Relaxed structures from a DFT study of interstitial H in amorphous InGaZnO4 of low density (5.53 g/cm³)

They can include metastable forms and reference structures, such as a clean host or a free molecule. Learned potentials proposed many of the starting structures, and made any amorphous part.

A periodic cell (Ga24HIn24O96Zn24, charge -1), relaxed in r2SCAN:
169
Lattice="13.157 0 0 0 13.157 0 0 0 13.157" pbc="T T T"
O 10.49 9.786 0.046
O 7.944 12.259 0.093
Zn 3.586 12.938 0.288
Zn 0.41 13.102 0.333
O 8.809 4.878 0.381
In 4.844 8.449 0.404
O 3.382 1.668 0.636
Zn 4.983 2.893 0.614
O 2.574 4.813 0.604
O 6.452 1.698 0.696
Ga 9.501 13.123 0.669
In 7.967 3.059 0.832
In 2.232 10.227 0.753
O 10.802 6.893 0.895
Zn 9.459 8.352 0.977
Ga 12.022 10.227 1.031
In 6.238 11.468 1.022
In 6.898 6.186 1.148
O 12.437 11.971 1.448
O 3.153 8.508 1.522
O 4.048 11.487 1.486
O 0.687 6.393 1.604
O 5.896 4.379 1.672
In 10.529 4.825 1.684
Ga 0.072 2.463 1.781
O 11.543 2.965 2.013
O 5.847 7.789 2.199
O 0.996 0.909 2.275
Ga 1.954 5.305 2.342
O 9.918 0.28 2.36
Zn 2.681 1.945 2.449
Zn 12.283 7.225 2.351
O 11.907 9.135 2.542
O 1.435 10.669 2.622
O 1.381 3.52 2.696
O 8.159 6.345 2.733
O 8.924 3.539 2.75
O 9.064 8.976 2.785
O 6.644 10.913 2.91
Zn 10.216 2.058 3.071
O 4.247 2.791 3.249
Ga 4.894 4.524 3.241
O 3.547 5.797 3.173
In 0.307 12.323 3.311
O 11.518 5.635 3.352
In 4.009 8.024 3.373
Zn 3.693 11.841 3.386
In 7.424 8.151 3.71
Ga 10.553 9.351 3.811
O 4.998 0.048 3.964
O 2.001 7.984 4.148
In 8.134 4.979 4.245
Ga 1.791 9.835 4.226
Ga 6.593 12.188 4.189
Zn 9.983 12.686 4.151
O 3.648 10.073 4.315
O 2.159 12.563 4.425
O 8.055 0.026 4.587
Ga 4.616 1.682 4.712
O 5.936 4.954 4.713
O 10.189 10.874 4.727
O 12.108 13.056 4.702
Zn 1.52 3.275 4.825
Ga 12.323 4.846 4.796
O 1.067 5.229 4.844
O 5.606 8.237 4.872
O 10.222 1.636 4.95
O 12.758 3.022 5.135
O 11.156 8.281 5.184
O 0.409 10.457 5.218
O 2.849 1.992 5.413
O 8.192 6.869 5.353
Ga 1.867 6.782 5.525
In 8.268 1.742 5.687
Zn 4.981 9.95 5.729
O 6.322 11.26 5.737
Ga 11.898 1.497 5.831
O 5.998 2.129 5.783
Zn 5.452 6.577 5.777
O 8.281 3.806 5.921
Ga 2.121 0.346 5.959
Zn 12.71 8.981 6.131
O 11.518 5.561 6.273
O 3.528 6.481 6.277
Zn 12.657 11.886 6.255
In 9.974 7.055 6.404
Zn 10.078 10.679 6.627
O 0.694 7.561 6.687
O 0.459 0.437 6.797
In 6.389 3.885 6.814
H 10.734 12.435 6.756
Zn 7.146 12.252 7.094
O 12.031 10.417 7.536
O 8.182 0.818 7.562
O 11.206 1.672 7.591
O 5.909 5.818 7.585
O 9.663 8.861 7.586
O 4.413 10.255 7.614
O 2.984 13.093 7.565
In 12.988 5.974 7.765
O 8.586 11.245 7.843
O 6.868 8.48 8.031
Zn 9.913 13.15 8.032
O 8.969 6.017 8.136
In 3.621 6.051 8.3
Ga 4.264 11.985 8.286
O 5.845 12.892 8.412
Ga 7.302 6.699 8.472
O 1.619 5.623 8.612
Ga 8.285 9.637 8.583
O 0.699 2.672 8.696
O 6.648 3.016 8.658
O 11.551 7.18 8.655
Ga 12.01 2.761 8.803
Zn 11.243 9.015 8.779
Ga 5.23 9.095 8.764
In 1.446 0.768 8.863
O 11.733 4.566 8.923
Ga 6.933 1.183 9.011
Ga 10.449 5.825 9.225
Zn 12.251 11.525 9.188
O 3.862 4.29 9.326
O 4.006 7.846 9.385
Zn 1.874 3.97 9.566
O 10.582 12.386 9.732
O 0.64 12.327 9.82
O 3.683 11.76 10.06
O 6.07 9.877 10.164
O 7.111 6.832 10.295
O 8.169 0.693 10.353
In 5.496 3.554 10.365
O 8.87 9.572 10.372
O 11.815 9.874 10.45
O 11.501 2.289 10.54
O 1.455 9.322 10.48
O 2.58 1.445 10.584
O 5.683 1.47 10.588
Zn 4.152 0.383 10.746
Ga 2.907 8.263 10.85
Zn 1.89 11.3 10.827
In 10.115 0.902 11.039
O 10.036 6.032 10.996
O 1.074 4.097 11.389
In 7.296 8.683 11.419
Ga 13.083 8.969 11.448
Zn 4.954 10.83 11.406
In 10.176 10.869 11.403
In 8.12 5.577 11.643
O 7.045 3.876 11.713
O 2.651 6.657 11.723
O 12.743 7.175 11.688
Zn 12.456 3.23 11.871
In 7.012 0.692 12.106
O 4.217 3.744 12.1
O 3.616 9.475 12.089
In 2.289 2.642 12.272
Ga 11.227 6.354 12.348
O 5.227 12.535 12.362
O 10.666 12.598 12.467
Ga 3.854 5.496 12.586
In 0.893 5.808 12.704
O 1.924 12.058 12.732
O 5.328 6.534 12.828
O 9.127 1.616 12.913
O 8.064 7.456 12.935
O 6.263 9.793 12.903
O 12.002 4.77 12.954
O 0.338 1.963 13.106
O 0.292 9.632 13.128

A periodic cell (Ga24HIn24O96Zn24, charge -1), relaxed in HSE06:
169
Lattice="13.157 0 0 0 13.157 0 0 0 13.157" pbc="T T T"
O 10.49 9.793 0.055
O 7.911 12.282 0.109
Zn 3.589 12.946 0.285
Zn 0.424 13.108 0.342
O 8.835 4.864 0.37
In 4.83 8.457 0.41
O 3.388 1.684 0.621
Zn 4.992 2.92 0.584
O 2.579 4.825 0.591
O 6.468 1.737 0.664
Ga 9.48 13.12 0.666
In 7.993 3.061 0.808
In 2.223 10.245 0.773
O 10.794 6.871 0.888
Zn 9.466 8.346 0.981
Ga 12.022 10.236 1.039
In 6.223 11.463 1.02
In 6.866 6.191 1.133
O 3.159 8.545 1.538
O 4.039 11.499 1.485
O 12.449 11.976 1.454
O 0.696 6.395 1.586
O 5.865 4.404 1.662
In 10.535 4.815 1.686
Ga 0.079 2.476 1.776
O 11.548 2.966 2.009
O 5.832 7.788 2.199
O 9.92 0.268 2.349
O 1.002 0.927 2.274
Ga 1.964 5.313 2.317
Zn 12.282 7.216 2.329
Zn 2.688 1.981 2.427
O 11.878 9.127 2.533
O 1.418 10.674 2.635
O 1.375 3.541 2.694
O 8.924 3.536 2.734
O 8.116 6.309 2.717
O 9.041 8.946 2.8
O 6.623 10.976 2.909
Zn 10.211 2.047 3.055
Ga 4.883 4.546 3.235
O 3.535 5.814 3.172
O 4.226 2.826 3.275
O 11.525 5.626 3.346
In 0.32 12.347 3.308
In 4.008 8.04 3.377
Zn 3.707 11.852 3.394
In 7.417 8.092 3.703
Ga 10.534 9.353 3.805
O 4.979 0.099 3.947
Zn 9.957 12.686 4.147
In 8.11 4.95 4.225
O 2.025 7.999 4.18
Ga 1.805 9.851 4.235
Ga 6.564 12.243 4.186
O 3.659 10.08 4.312
O 2.157 12.557 4.432
O 8.035 0.062 4.566
Ga 4.602 1.715 4.726
O 5.934 4.96 4.699
O 10.182 10.877 4.717
O 12.136 13.069 4.705
Zn 1.507 3.287 4.843
Ga 12.319 4.86 4.807
O 10.21 1.623 4.94
O 1.055 5.235 4.892
O 5.615 8.227 4.868
O 12.74 3.034 5.144
O 11.13 8.305 5.196
O 0.431 10.448 5.242
O 8.206 6.837 5.323
O 2.835 1.993 5.423
Ga 1.871 6.787 5.542
In 8.268 1.735 5.7
Zn 5.003 9.952 5.721
O 6.254 11.346 5.739
Ga 11.881 1.5 5.815
O 5.982 2.149 5.8
Zn 5.442 6.564 5.781
O 8.269 3.79 5.899
Ga 2.134 0.339 5.965
Zn 12.712 8.977 6.122
O 11.514 5.6 6.27
O 3.529 6.484 6.297
Zn 12.686 11.887 6.253
In 9.956 7.052 6.382
Zn 10.095 10.653 6.62
O 0.691 7.56 6.697
H 10.735 12.435 6.732
O 0.488 0.413 6.817
In 6.406 3.881 6.828
Zn 7.145 12.237 7.121
O 12.026 10.418 7.542
O 8.183 0.809 7.566
O 11.216 1.662 7.578
O 5.938 5.807 7.582
O 9.688 8.823 7.611
O 4.44 10.24 7.62
O 3.008 13.088 7.565
In 12.982 5.978 7.764
O 8.585 11.202 7.813
Zn 9.925 13.147 8.024
O 8.99 6.029 8.136
O 6.882 8.472 8.053
In 3.606 6.045 8.306
Ga 4.277 11.969 8.281
O 5.852 12.882 8.449
Ga 7.317 6.69 8.48
O 1.619 5.571 8.552
Ga 8.313 9.612 8.591
O 0.692 2.63 8.725
O 6.657 3.011 8.662
Ga 12.008 2.741 8.803
O 11.613 7.161 8.753
Zn 11.291 8.993 8.771
Ga 5.235 9.076 8.773
In 1.461 0.744 8.857
O 11.722 4.543 8.877
Ga 6.94 1.183 9.02
Ga 10.466 5.815 9.223
Zn 12.245 11.523 9.202
O 3.88 4.298 9.321
O 3.992 7.837 9.377
Zn 1.878 3.947 9.547
O 10.573 12.385 9.735
O 0.644 12.322 9.815
O 3.685 11.754 10.052
O 6.043 9.84 10.191
O 7.143 6.837 10.3
O 8.166 0.707 10.369
In 5.505 3.559 10.359
O 8.844 9.592 10.392
O 11.478 2.288 10.539
O 1.451 9.315 10.494
O 11.816 9.869 10.463
O 2.59 1.432 10.577
O 5.691 1.486 10.595
Zn 4.172 0.379 10.715
Zn 1.893 11.299 10.826
Ga 2.905 8.262 10.851
In 10.108 0.893 11.042
O 10.053 5.993 10.997
O 1.091 4.086 11.383
In 7.286 8.679 11.429
Zn 4.938 10.825 11.412
In 10.182 10.852 11.404
Ga 13.084 8.968 11.465
In 8.14 5.587 11.649
O 7.028 3.926 11.707
O 2.64 6.653 11.707
O 12.748 7.181 11.726
Zn 12.47 3.215 11.861
In 7.001 0.688 12.106
O 4.209 3.757 12.078
O 3.609 9.465 12.095
In 2.3 2.631 12.249
Ga 11.237 6.333 12.348
O 5.223 12.536 12.356
O 10.626 12.581 12.458
Ga 3.847 5.503 12.564
In 0.897 5.795 12.694
O 1.928 12.055 12.739
O 5.302 6.556 12.829
O 9.138 1.613 12.913
O 12.026 4.762 12.947
O 8.05 7.446 12.937
O 6.258 9.784 12.921
O 0.356 1.97 13.108
O 0.291 9.649 13.135

A periodic cell (Ga24HIn24O96Zn24, charge +1), relaxed in r2SCAN:
169
Lattice="13.157 0 0 0 13.157 0 0 0 13.157" pbc="T T T"
O 0.276 9.638 0.011
O 10.468 9.819 0.13
Zn 3.621 12.907 0.331
O 8.825 4.859 0.387
In 4.875 8.453 0.418
Zn 0.423 13.074 0.41
Zn 5.002 2.836 0.645
O 2.592 4.788 0.638
Ga 9.509 13.101 0.585
O 3.401 1.634 0.68
O 6.483 1.632 0.651
In 7.937 3.06 0.81
In 2.239 10.202 0.76
O 10.8 6.888 0.92
In 6.309 11.541 0.924
Zn 9.448 8.329 1.002
Ga 12.023 10.226 1.091
In 6.921 6.183 1.151
O 3.177 8.512 1.531
O 4.18 11.478 1.53
O 0.713 6.397 1.623
O 12.422 11.964 1.551
O 5.949 4.343 1.672
In 10.545 4.768 1.684
Ga 0.073 2.44 1.82
O 11.515 2.87 2.034
O 5.896 7.807 2.221
O 9.704 0.15 2.339
O 0.989 0.887 2.342
Zn 12.282 7.189 2.335
Ga 1.965 5.3 2.377
Zn 2.679 1.934 2.469
O 11.921 9.109 2.593
O 1.375 3.511 2.711
O 8.203 6.293 2.728
O 1.537 10.771 2.654
O 8.92 3.447 2.755
O 9.018 8.984 2.811
O 7.121 11.459 2.779
Zn 10.154 1.908 2.98
Ga 4.932 4.545 3.229
O 3.584 5.811 3.168
O 4.222 2.845 3.262
O 11.515 5.599 3.352
In 4.029 8.009 3.376
Zn 3.517 11.844 3.36
In 0.254 12.337 3.412
Zn 8.949 11.991 3.526
In 7.462 8.016 3.778
Ga 10.538 9.335 3.808
O 4.791 0.137 3.944
O 2.01 7.976 4.143
In 8.182 4.92 4.231
Ga 1.804 9.814 4.222
Ga 6.334 12.347 4.176
O 3.66 10.066 4.303
O 2.098 12.557 4.545
O 10.06 10.908 4.637
O 7.878 0.023 4.737
Ga 4.589 1.789 4.746
O 5.982 4.958 4.707
H 10.506 0.583 4.813
Zn 1.563 3.314 4.821
Ga 12.352 4.845 4.795
O 1.091 5.257 4.784
O 10.294 1.537 4.93
O 5.618 8.208 4.891
O 12.167 13.058 4.932
O 12.811 3.032 5.171
O 0.41 10.416 5.218
O 11.058 8.402 5.303
O 8.253 6.793 5.375
O 2.862 2.054 5.481
Ga 1.87 6.79 5.53
O 6.22 11.226 5.599
In 8.296 1.754 5.691
O 6.015 2.16 5.778
Zn 5.413 6.549 5.79
Zn 4.919 9.885 5.768
O 8.354 3.782 5.929
Ga 2.206 0.392 6.036
Ga 12.155 1.5 6.003
Zn 12.708 8.962 6.132
O 11.568 5.58 6.265
O 3.512 6.465 6.302
Zn 12.865 11.868 6.342
In 9.995 7.015 6.48
Zn 10.039 10.472 6.492
O 0.696 7.571 6.694
In 6.435 3.919 6.807
O 0.552 0.474 6.907
Zn 7.104 12.264 6.899
O 8.131 0.818 7.522
O 11.867 10.591 7.489
O 11.256 1.657 7.605
O 5.917 5.83 7.596
O 9.607 8.857 7.639
O 4.408 10.245 7.636
O 3.047 13.143 7.638
O 8.595 11.264 7.712
In 12.999 5.99 7.797
O 6.862 8.501 8.026
O 8.957 5.984 8.166
In 3.624 6.054 8.332
Ga 4.286 11.974 8.317
O 5.9 12.829 8.357
Ga 7.306 6.719 8.483
Zn 9.365 12.938 8.525
O 6.616 3.03 8.642
O 11.492 7.206 8.578
Ga 8.238 9.692 8.596
O 0.727 2.692 8.746
O 1.617 5.674 8.676
Ga 12.032 2.77 8.815
Ga 5.228 9.09 8.791
Ga 6.86 1.2 8.947
O 11.746 4.581 8.928
Zn 11.147 9.036 8.856
In 1.492 0.795 8.955
Ga 10.452 5.822 9.246
Zn 12.252 11.539 9.217
O 3.856 4.31 9.382
O 4.018 7.845 9.42
Zn 1.869 4.01 9.618
O 0.662 12.306 9.824
O 10.581 12.337 9.819
O 6.119 9.902 10.15
O 3.703 11.757 10.088
O 8.251 0.681 10.215
O 7.134 6.857 10.308
In 5.497 3.557 10.382
O 8.882 9.642 10.363
O 5.715 1.447 10.545
O 1.463 9.319 10.531
O 11.809 9.871 10.477
O 11.542 2.323 10.56
O 2.607 1.436 10.668
Zn 4.166 0.375 10.807
Ga 2.916 8.25 10.884
Zn 1.905 11.294 10.858
O 10.053 6.048 11.014
In 10.187 0.943 11.075
O 1.087 4.1 11.441
In 7.335 8.7 11.426
Zn 4.971 10.817 11.403
Ga 13.084 8.964 11.481
In 10.179 10.882 11.494
In 8.133 5.573 11.643
O 7.081 3.852 11.7
O 12.748 7.168 11.714
O 2.675 6.651 11.767
Zn 12.491 3.225 11.92
In 7.073 0.698 12.015
O 4.252 3.722 12.141
O 3.644 9.474 12.106
In 2.306 2.653 12.339
O 5.259 12.542 12.348
Ga 11.237 6.34 12.38
O 10.799 12.641 12.493
Ga 3.874 5.478 12.625
In 0.916 5.813 12.735
O 1.947 12.038 12.787
O 9.117 1.607 12.866
O 5.345 6.526 12.863
O 8.082 7.453 12.939
O 6.296 9.796 12.918
O 11.998 4.755 13.008
O 8.047 12.184 13.008
O 0.359 1.944 13.154

A periodic cell (Ga24HIn24O96Zn24, charge +1), relaxed in HSE06:
169
Lattice="13.157 0 0 0 13.157 0 0 0 13.157" pbc="T T T"
O 0.273 9.65 0.014
O 10.471 9.819 0.132
Zn 3.626 12.916 0.335
O 8.861 4.84 0.373
In 4.853 8.46 0.426
Zn 0.44 13.082 0.416
O 6.494 1.674 0.626
Zn 5.012 2.868 0.608
O 2.598 4.801 0.62
Ga 9.482 13.098 0.583
O 3.408 1.654 0.663
In 7.961 3.065 0.795
In 2.223 10.215 0.778
O 10.798 6.869 0.912
In 6.292 11.525 0.939
Zn 9.453 8.318 0.997
In 6.883 6.189 1.136
Ga 12.021 10.232 1.096
O 4.182 11.498 1.539
O 0.724 6.4 1.603
O 3.178 8.55 1.552
O 12.441 11.964 1.552
O 5.923 4.364 1.663
In 10.561 4.753 1.679
Ga 0.084 2.452 1.814
O 11.525 2.867 2.024
O 5.874 7.802 2.219
O 9.722 0.146 2.326
O 1.001 0.904 2.339
Ga 1.979 5.307 2.346
Zn 12.283 7.18 2.315
Zn 2.694 1.971 2.447
O 11.894 9.104 2.587
O 8.926 3.447 2.739
O 1.377 3.53 2.705
O 8.152 6.26 2.712
O 1.528 10.773 2.668
O 9.001 8.947 2.813
O 7.102 11.487 2.787
Zn 10.159 1.905 2.977
Ga 4.925 4.561 3.226
O 3.575 5.824 3.164
O 4.206 2.874 3.296
O 11.532 5.583 3.339
In 4.03 8.02 3.38
Zn 3.534 11.854 3.377
In 0.271 12.361 3.401
Zn 8.939 12.016 3.526
In 7.45 7.977 3.759
Ga 10.512 9.332 3.799
O 4.785 0.17 3.945
In 8.161 4.895 4.211
O 2.036 7.99 4.174
Ga 1.825 9.83 4.233
Ga 6.335 12.399 4.175
O 3.675 10.072 4.304
O 10.029 10.896 4.63
O 2.094 12.55 4.554
O 7.876 0.083 4.694
O 5.983 4.959 4.697
H 10.538 0.589 4.81
Ga 4.583 1.81 4.765
Zn 1.565 3.329 4.833
Ga 12.355 4.849 4.799
O 1.086 5.26 4.828
O 10.305 1.535 4.928
O 5.629 8.201 4.885
O 12.182 13.062 4.92
O 12.811 3.037 5.171
O 0.437 10.397 5.246
O 8.271 6.768 5.338
O 11.037 8.412 5.302
O 2.852 2.05 5.492
Ga 1.886 6.787 5.543
O 6.19 11.292 5.601
In 8.325 1.742 5.727
O 6.002 2.17 5.803
Zn 5.422 6.54 5.793
Zn 4.951 9.894 5.757
O 8.342 3.765 5.908
Ga 2.204 0.39 6.038
Ga 12.171 1.501 6.002
Zn 12.72 8.922 6.075
O 11.564 5.607 6.255
O 3.526 6.466 6.316
Zn 12.877 11.858 6.328
In 9.98 7.008 6.46
Zn 10.041 10.459 6.489
O 0.702 7.56 6.698
In 6.449 3.909 6.815
O 0.555 0.467 6.905
Zn 7.074 12.252 6.942
O 8.114 0.793 7.534
O 11.853 10.618 7.5
O 11.267 1.673 7.589
O 5.949 5.816 7.591
O 9.633 8.837 7.646
O 4.439 10.238 7.638
O 3.038 13.126 7.638
O 8.574 11.228 7.715
In 12.994 5.986 7.787
O 6.874 8.492 8.056
O 8.979 6.006 8.165
In 3.611 6.051 8.333
Ga 4.275 11.959 8.32
O 5.878 12.834 8.395
Ga 7.317 6.707 8.497
O 6.626 3.029 8.648
O 1.618 5.623 8.614
O 11.539 7.2 8.625
Ga 8.271 9.653 8.608
Zn 9.302 12.876 8.571
O 0.716 2.66 8.775
Ga 12.024 2.763 8.819
Zn 11.227 9.042 8.805
Ga 5.23 9.076 8.8
O 11.739 4.573 8.9
In 1.498 0.782 8.953
Ga 6.854 1.204 8.962
Ga 10.47 5.828 9.244
Zn 12.241 11.559 9.23
O 3.875 4.322 9.375
O 3.998 7.84 9.407
Zn 1.876 3.993 9.599
O 0.66 12.314 9.826
O 10.568 12.332 9.84
O 3.695 11.754 10.086
O 8.243 0.67 10.228
O 6.076 9.861 10.189
O 7.161 6.856 10.316
In 5.509 3.569 10.376
O 8.846 9.66 10.39
O 1.458 9.317 10.539
O 11.813 9.864 10.479
O 5.726 1.466 10.56
O 11.512 2.323 10.563
O 2.616 1.427 10.659
Zn 4.185 0.373 10.784
Ga 2.912 8.254 10.882
Zn 1.9 11.296 10.859
O 10.07 6.026 11.013
In 10.176 0.934 11.082
O 1.103 4.092 11.436
In 7.315 8.694 11.44
Zn 4.949 10.815 11.419
Ga 13.084 8.963 11.49
In 10.194 10.857 11.489
O 7.063 3.905 11.698
In 8.158 5.583 11.651
O 2.661 6.65 11.747
O 12.754 7.172 11.738
Zn 12.504 3.212 11.91
In 7.06 0.689 12.025
O 4.242 3.737 12.114
O 3.628 9.464 12.117
In 2.316 2.644 12.315
O 5.25 12.544 12.347
Ga 11.249 6.324 12.378
O 10.753 12.621 12.488
Ga 3.865 5.487 12.596
In 0.919 5.804 12.723
O 1.954 12.033 12.799
O 9.112 1.6 12.859
O 5.316 6.548 12.862
O 8.065 7.44 12.941
O 6.286 9.783 12.944
O 12.022 4.75 13
O 8.001 12.205 13.04
O 0.378 1.95 13.153

A periodic cell (Ga24HIn24O96Zn24, charge +1), relaxed in r2SCAN:
169
Lattice="13.157 0 0 0 13.157 0 0 0 13.157" pbc="T T T"
O 0.298 9.663 0.003
O 10.504 9.837 0.127
O 8.841 4.921 0.355
In 4.854 8.45 0.405
Zn 3.613 12.95 0.358
Zn 0.417 13.118 0.365
O 6.52 1.675 0.643
Zn 5.035 2.861 0.646
O 2.601 4.762 0.555
Ga 9.517 13.087 0.623
O 3.426 1.678 0.707
In 7.976 3.101 0.718
In 2.26 10.242 0.779
O 10.837 6.923 0.854
Zn 9.481 8.36 1.012
In 6.272 11.49 0.98
In 6.922 6.199 1.147
Ga 12.052 10.272 1.083
O 0.745 6.425 1.525
O 3.158 8.511 1.519
O 4.085 11.481 1.521
O 12.439 12.018 1.534
O 5.914 4.377 1.682
In 10.539 4.862 1.674
Ga 0.06 2.503 1.816
O 11.506 2.965 1.989
O 5.864 7.8 2.193
O 9.747 0.256 2.344
Ga 1.997 5.327 2.261
Zn 12.345 7.267 2.254
O 0.996 0.964 2.358
Zn 2.675 1.99 2.482
O 11.948 9.159 2.589
O 1.369 3.587 2.703
O 8.898 3.578 2.692
O 8.201 6.38 2.721
O 1.5 10.76 2.653
O 9.088 9.023 2.826
O 6.763 10.985 2.849
Zn 10.106 2.054 2.933
O 3.554 5.809 3.145
Ga 4.902 4.539 3.246
O 4.21 2.831 3.321
O 11.566 5.725 3.29
In 4.005 8.014 3.37
Zn 3.559 11.811 3.407
In 0.317 12.381 3.374
In 7.431 8.164 3.71
Ga 10.579 9.425 3.819
O 4.859 0.061 3.968
O 1.956 7.934 4.106
Zn 9.647 12.625 4.079
In 8.114 4.985 4.213
Ga 1.738 9.779 4.204
Ga 6.402 12.159 4.157
O 3.592 10.028 4.329
O 2.097 12.493 4.609
Ga 12.329 4.939 4.742
O 5.94 4.97 4.717
O 7.856 13.107 4.738
O 10.046 1.532 4.811
Ga 4.543 1.696 4.758
Zn 1.485 3.299 4.82
O 10.293 10.997 4.763
O 12.281 0.007 4.9
O 12.664 3.086 4.931
O 5.604 8.248 4.851
O 1.051 5.222 5.016
O 0.317 10.364 5.16
O 8.156 6.858 5.361
O 10.981 8.47 5.353
O 2.76 1.98 5.458
Ga 1.895 6.802 5.547
Ga 11.697 1.659 5.569
In 8.147 1.752 5.667
O 6.184 11.201 5.69
O 5.933 2.139 5.825
Zn 5.498 6.61 5.79
Zn 4.868 9.877 5.78
O 8.268 3.797 5.89
Ga 2.178 0.323 6.101
O 11.505 5.623 6.216
Zn 12.682 8.928 6.166
Zn 12.659 11.78 6.212
O 3.562 6.55 6.286
In 9.918 7.014 6.444
Zn 10.043 10.358 6.552
O 0.725 7.599 6.716
In 6.378 3.924 6.809
Zn 7.117 12.264 6.904
O 0.596 0.09 7.173
H 12.978 0.748 7.257
O 11.654 1.552 7.412
O 8.176 0.806 7.527
O 11.874 10.531 7.533
O 5.918 5.836 7.597
O 3.122 0.022 7.666
In 13.014 5.965 7.712
O 9.578 8.784 7.72
O 4.367 10.236 7.661
O 8.582 11.206 7.711
O 6.844 8.479 8.005
O 8.957 5.938 8.141
In 3.636 6.05 8.298
Ga 4.334 11.966 8.334
O 5.949 12.81 8.404
Ga 7.322 6.709 8.474
O 6.652 3.02 8.635
O 1.638 5.569 8.561
O 11.537 7.145 8.596
Ga 8.197 9.665 8.633
Zn 9.291 12.817 8.598
O 0.86 2.554 8.722
Ga 12.175 2.714 8.739
O 11.771 4.497 8.794
Ga 5.223 9.074 8.779
Zn 11.148 8.96 8.894
Ga 6.903 1.194 8.96
In 1.641 0.684 9.133
Ga 10.483 5.745 9.18
Zn 12.323 11.501 9.207
O 3.912 4.31 9.355
O 4.026 7.826 9.414
Zn 1.944 3.947 9.557
O 10.637 12.33 9.809
O 0.635 12.305 10.011
O 6.143 9.913 10.11
O 3.71 11.787 10.101
O 8.287 0.622 10.226
O 7.159 6.888 10.294
In 5.544 3.549 10.377
O 8.884 9.664 10.385
O 11.605 2.271 10.467
O 1.472 9.312 10.508
O 11.825 9.847 10.471
O 5.786 1.446 10.568
O 2.71 1.448 10.759
Zn 4.253 0.365 10.873
Ga 2.925 8.252 10.864
Zn 1.94 11.25 10.925
O 10.085 5.982 10.951
In 10.232 0.928 11.071
O 1.112 4.079 11.363
In 7.339 8.72 11.437
Zn 4.997 10.815 11.401
Ga 13.106 8.972 11.482
In 10.228 10.874 11.482
In 8.155 5.618 11.622
O 7.13 3.876 11.691
O 2.691 6.641 11.723
O 12.763 7.177 11.662
Zn 12.507 3.219 11.853
In 7.108 0.661 12.051
O 4.302 3.729 12.119
O 3.637 9.485 12.082
Ga 11.252 6.34 12.317
In 2.331 2.705 12.376
O 5.275 12.537 12.386
O 10.787 12.63 12.505
Ga 3.907 5.483 12.565
In 0.917 5.802 12.643
O 9.141 1.591 12.845
O 5.364 6.54 12.825
O 1.951 12.076 12.802
O 12.03 4.762 12.93
O 8.103 7.487 12.941
O 6.257 9.804 12.879
O 0.362 1.982 13.15
O 8.019 12.187 13.121
